Relaxed surfaces of Ca2Mo2C3 (C2/m)

Miller indices refer to the conventional cell with roughly a = 11.5 Å, b = 3.4 Å, c = 5.8 Å, beta = 109.0°. A slab's termination, or an adsorbate's site, needn't be the most stable one. Unless it was free, the lattice is the bulk crystal's, which may come from another functional.

A (10-1) slab (12 C, 8 Ca and 8 Mo atoms), relaxed in PBEsol:
28
Lattice="3.3522 0 0 0 10.738 0 0 0 27.2359" pbc="T T F"
Ca 0 4.27 7.688
Mo 1.676 6.875 8.415
C 0 7.78 8.951
C 1.676 5.162 9.265
C 0 2.428 9.49
Mo 1.676 3.27 10.104
Ca 1.676 9.349 10.384
Ca 0 6.14 10.935
Mo 0 1.408 11.334
C 1.676 2.294 11.993
C 0 10.29 12.104
C 1.676 7.605 12.319
Mo 0 8.488 13.018
Ca 0 3.787 13.41
Ca 1.676 0.513 13.826
Mo 1.676 6.55 14.218
C 0 7.433 14.917
C 1.676 4.749 15.131
C 0 2.006 15.243
Mo 1.676 2.893 15.902
Ca 1.676 8.898 16.301
Ca 0 5.689 16.851
Mo 0 1.031 17.132
C 1.676 1.873 17.746
C 0 9.877 17.97
C 1.676 7.259 18.284
Mo 0 8.163 18.821
Ca 1.676 0.03 19.548
